Relaxed structures from a DFT study of an As dangling bond (backed by one Al, one Ga and one In) near the interface of Al2O3 on As-terminated In0.5Ga0.5As(001)

They can include metastable forms and reference structures, such as a clean host or a free molecule. Learned potentials proposed many of the starting structures, and made any amorphous part.

A reaction's end (Al58As56Ga24H4In24O81, charge +1, net moment 1 μB), relaxed in r2SCAN:
247
Lattice="11.849 0 0 0 11.7451 0 -0.5169 -0.4714 31.2563" pbc="T T T"
As 0.916 0.725 0.233
As 4.136 4.714 0.222
As 7.955 2.07 0.258
As 8.119 7.745 0.267
As 10.653 4.845 0.42
H 5.247 5.735 0.414
As 0.675 6.509 0.519
As 3.465 9.347 0.645
As 9.605 9.704 0.647
In 11.807 2.757 1.566
In 5.795 8.729 1.557
Ga 2.649 11.466 1.605
In 5.725 2.939 1.692
Ga 8.529 0.006 1.755
Ga 2.625 5.719 1.92
Ga 9.007 5.946 1.87
In 11.692 8.619 1.897
As 4.106 1.304 3.012
As 10.09 1.391 3.115
As 7.391 4.421 3.114
As 4.191 7.197 3.187
As 7.257 10.176 3.215
As 1.421 4.112 3.304
As 1.4 10.136 3.312
As 10.138 7.292 3.523
Ga 8.695 2.838 4.573
In 5.662 11.673 4.637
Ga 2.856 2.723 4.674
In 5.721 5.723 4.689
Ga 2.814 8.643 4.676
In 11.594 11.626 4.666
In 11.725 5.648 4.773
Ga 8.655 8.759 4.77
As 1.431 1.294 6.126
As 7.328 1.371 6.077
As 4.133 10.158 6.138
As 4.178 4.205 6.159
As 10.027 4.234 6.156
As 1.461 7.187 6.165
As 7.292 7.231 6.161
As 10.046 10.188 6.202
Ga 8.679 -0.074 7.588
In 5.773 2.78 7.642
In 11.683 2.781 7.582
Ga 2.804 5.7 7.586
Ga 8.681 5.758 7.591
In 5.725 8.711 7.631
In 11.673 8.662 7.604
Ga 2.769 11.586 7.614
As 4.139 7.18 9.05
As 4.148 1.306 9.089
As 10.07 1.341 9.06
As 1.419 4.267 9.053
As 7.342 4.297 9.093
As 10.048 7.209 9.076
As 1.416 10.128 9.092
As 7.342 10.195 9.068
In 11.666 -0.123 10.527
Ga 2.778 2.799 10.506
Ga 8.74 2.829 10.506
In 11.633 5.7 10.515
Ga 2.771 8.61 10.514
Ga 8.697 8.725 10.524
In 5.771 -0.119 10.579
In 5.72 5.756 10.551
As 4.188 10.055 11.95
As 1.383 1.393 11.989
As 7.38 1.414 12.007
As 10.093 4.215 12.037
As 4.127 4.252 12.012
As 1.369 7.161 11.98
As 7.318 7.252 11.99
As 10.086 10.171 12.019
Ga 2.792 -0.175 13.25
Ga 2.667 5.647 13.439
Ga 8.678 5.736 13.362
Ga 8.795 0.001 13.45
In 5.808 2.89 13.502
In -0.186 8.649 13.466
In -0.181 2.786 13.613
In 5.724 8.642 13.555
As 4.142 1.258 14.719
As 1.408 10.263 14.769
As 4 7.098 14.879
As 9.999 7.133 14.86
As 7.481 10.214 14.854
As 7.38 4.426 15.003
As 1.412 4.233 15.131
As 10.101 1.339 15.18
In 5.999 0.146 16.129
Ga 2.792 8.82 16.167
Ga 8.868 8.778 16.326
Ga 2.804 2.488 16.391
Ga 8.715 2.968 16.528
In 5.591 5.745 16.464
In 11.55 5.767 16.472
In -0.085 -0.227 16.598
As 0.767 7.961 17.485
As 6.604 7.971 17.502
H 5.02 10.748 17.53
As 2.135 0.543 17.747
As 4.579 3.595 17.67
As 6.973 1.87 17.819
As 4.533 9.334 17.94
As 10.683 9.471 17.946
As 10.008 4.543 18.257
H 1.151 7.689 18.926
Al 3.04 3.943 19.432
O 9.563 -0.155 19.631
O 1.434 4.665 19.753
O 6.884 5.91 19.824
O -0.005 1.981 19.924
Al -0.146 3.769 19.866
Al 6.924 7.861 19.915
Al 1.565 1.06 20.027
Al 8.639 5.729 19.982
Al 7.44 1.784 20.225
O 6.939 9.651 20.157
O 4.567 0.321 20.323
O 8.773 7.511 20.389
Al 8.357 10.7 20.45
Al 10.38 1.098 20.453
O 9.112 2.382 20.512
O 2.783 2.451 20.494
O 3.838 5.165 20.547
Al 5.692 10.849 20.737
Al 4.459 1.912 20.848
O 6.031 2.785 20.76
Al 5.482 5.762 20.879
O 7.174 0.191 20.977
Al 2.147 5.844 21.035
O 5.465 7.535 21.089
O 1.156 -0.102 21.254
O 2.652 7.523 21.405
O 11.158 3.873 21.593
O 8.746 4.985 21.613
O 0.398 6.401 21.587
Al 9.858 8.267 21.648
O -0.288 8.906 21.826
O 9.163 9.912 21.816
Al 9.332 3.345 22.023
Al 4.151 8.327 22.029
O 4.766 10.04 22.063
O 10.498 0.777 22.236
O 6.232 5.146 22.41
Al 1.095 7.867 22.377
Al 0.672 10.42 22.35
O 4.344 2.669 22.536
Al 6.148 3.349 22.487
O 1.995 4.796 22.518
O 7.781 2.583 22.644
Al 0.183 5.013 22.633
Al 2.715 3.282 22.926
Al 7.921 5.919 22.934
O 9.29 7.188 22.976
O 1.956 9.413 23.02
Al 9.736 10.884 23.179
Al 11.41 1.86 23.333
O 1.241 2.451 23.357
Al 4.794 10.986 23.622
O 5.885 0.772 23.724
O 10.098 3.017 23.678
O 4.109 7.721 23.728
O 11.412 10.755 23.783
O 8.481 0.049 23.996
Al 7.472 1.498 24.011
O 1.233 7.322 24.082
O 3.537 0.519 24.156
O 7.095 7.091 24.217
O 6.096 3.166 24.323
O -0.402 5.185 24.323
O 8.306 4.868 24.396
O 6.151 10.047 24.401
Al 4.637 1.939 24.477
O 9.067 9.465 24.49
Al 8.819 7.744 24.614
Al 2.586 8.58 24.57
O 3.229 3.317 24.693
Al 5.406 7.196 24.797
Al 9.957 4.309 24.912
O 3.776 9.967 24.87
O -0.061 1.386 25.016
Al 7.743 10.476 24.975
Al 6.681 4.625 25.136
Al 1.483 2.364 25.276
O 5.126 5.494 25.295
Al 0.805 6.124 25.322
Al -0.15 -0.309 25.39
Al 3.019 -0.308 25.703
O 7.891 1.662 25.809
Al 3.616 4.64 25.867
O 2.455 5.892 25.948
O 9.577 6.985 25.947
O 1.346 10.727 25.923
Al 5.346 9.855 26.019
O 2.452 1.287 26.32
O 4.945 1.96 26.288
O 0.948 3.656 26.289
O 5.347 8.096 26.329
O 2.239 8.429 26.327
O 10.302 0.018 26.48
O 9.852 3.456 26.453
Al 9.529 1.66 26.6
O 7.144 10.258 26.611
Al 6.56 2.313 26.794
O 6.818 4.078 26.776
O 0.288 6.721 26.909
O 4.426 11.107 26.899
Al 10.572 7.553 27.26
O 11.145 9.248 27.269
Al 1.136 9.546 27.346
O 3.516 3.852 27.485
Al 2.134 6.973 27.492
Al 3.498 2.03 27.573
Al 1.094 3.649 28.02
Al 10.632 10.821 28
Al 5.208 7.61 28.061
O 3.836 6.514 28.247
Al 9.691 3.697 28.312
Al 7.71 10.003 28.279
O 9.384 1.918 28.37
Al 6.758 4.839 28.372
O 6.592 6.575 28.44
O 8.43 8.445 28.365
O 0.474 11.129 28.371
O 6.906 2.005 28.454
O 1.86 2.128 28.652
O 11.345 4.093 28.717
O 1.675 5.295 28.717
O 1.77 8.439 28.668
O 9.063 11.102 28.746
Al 4.758 11.206 28.67
O 8.467 4.902 28.775
O 10.344 6.746 28.848
O 4.703 9.148 28.795
O 4.462 1.327 28.925
Al 3.618 4.889 29.006
O 6.556 11.151 29.029
Al 8.446 6.848 29.114
Al 8.01 0.791 29.229
O 5.43 4.087 29.24
O 2.977 11.03 29.195
Al 1.553 0.449 29.367
Al -0.094 5.723 29.381
Al 3.056 9.267 29.594
Al 5.676 2.345 29.727
H 9.521 9.429 30.476
